Relaxed surfaces of Na2TaBiO6 (R3)

Miller indices refer to the conventional cell with roughly a = 5.6 Å, c = 13.9 Å. A slab's termination, or an adsorbate's site, needn't be the most stable one. Unless it was free, the lattice is the bulk crystal's, which may come from another functional.

A (11-20) slab (4 Bi, 8 Na, 24 O and 4 Ta atoms), relaxed in r2SCAN+rVV10 with the first 16 atoms held:
40
Lattice="5.5986 0 0 0.0839 7.8875 0 0 0 26.408" pbc="T T F"
O 0.037 1.948 11.327
Ta 0.065 0.045 11.8
Na 2.98 2.084 11.8
Bi 0.107 3.989 11.8
Na 3.051 6.048 11.8
O 0.068 6.002 12.283
O 4.022 0.346 12.889
O 1.744 3.604 13.007
O 1.156 0.348 13.401
O 4.468 3.619 13.451
O 2.879 5.892 14.105
Bi 2.864 0.045 14.579
Na 0.21 2.104 14.579
Ta 2.906 3.989 14.579
Na 0.223 6.027 14.579
O 2.825 2.058 15.061
O 4.62 4.115 8.066
O 2.265 2.448 8.234
O 2.388 5.769 8.357
Bi 2.956 7.774 8.93
Na 0.132 2.396 9.037
Ta 3.092 4.136 9.013
Na 0.23 5.799 9.018
O 3.073 2.117 9.46
O 1.272 4.201 10.171
O 4.61 7.442 10.151
O 1.718 7.641 10.619
O 3.944 4.359 10.72
O 1.274 4.24 15.742
O 4.643 7.467 15.703
O 3.979 4.428 16.231
O 1.737 7.668 16.179
O 5.442 1.884 16.886
Na 2.827 1.618 17.343
Bi 0.068 4.12 17.435
Na 2.81 6.116 17.36
Ta 5.536 7.757 17.375
O 0.644 6.124 18.028
O 0.681 1.579 18.101
O 4.02 7.798 18.344

A (11-20) slab (6 Bi, 12 Na, 36 O and 6 Ta atoms), relaxed in r2SCAN+rVV10 with the first 24 atoms held:
60
Lattice="5.5986 0 0 0.0839 7.8875 0 0 0 31.9645" pbc="T T F"
O 4.022 0.346 12.889
O 1.744 3.604 13.007
O 1.156 0.348 13.401
O 4.468 3.619 13.451
O 2.879 5.892 14.105
Bi 2.864 0.045 14.579
Na 0.21 2.104 14.579
Ta 2.906 3.989 14.579
Na 0.223 6.027 14.579
O 2.825 2.058 15.061
O 1.265 4.289 15.668
O 4.586 7.548 15.785
O 3.998 4.292 16.18
O 1.71 7.563 16.229
O 0.037 1.948 16.883
Ta 0.065 0.045 17.357
Na 2.98 2.084 17.357
Bi 0.107 3.989 17.357
Na 3.051 6.048 17.357
O 0.068 6.002 17.84
O 4.022 0.346 18.446
O 1.744 3.604 18.563
O 1.156 0.348 18.958
O 4.468 3.619 19.008
O 4.629 4.204 8.088
O 2.334 2.484 8.278
O 2.369 5.824 8.413
Bi 2.989 7.825 8.919
Na 0.151 2.445 9.022
Ta 3.114 4.202 9.058
Na 0.244 5.816 9.084
O 3.209 2.166 9.464
O 1.282 4.163 10.194
O 4.604 7.418 10.179
O 1.716 7.795 10.581
O 3.953 4.509 10.752
O 5.472 1.961 11.309
Ta 0.037 0.064 11.772
Na 2.905 2.063 11.786
Bi 0.102 4.01 11.824
Na 2.806 6.115 11.849
O 0.24 6.042 12.269
O 2.782 5.845 19.648
Bi 2.857 0.002 20.109
Na 0.155 2.042 20.136
Na 0.32 5.88 20.081
Ta 2.915 3.956 20.164
O 3.035 2.042 20.632
O 4.661 7.359 21.203
O 1.287 4.116 21.334
O 1.751 7.695 21.729
O 3.997 4.46 21.766
O 5.362 1.837 22.436
Na 2.81 1.566 22.904
Na 2.798 6.088 22.884
Ta 5.522 7.696 22.878
Bi 5.641 4.07 23.007
O 0.657 6.071 23.532
O 0.636 1.533 23.628
O 4.015 7.719 23.861
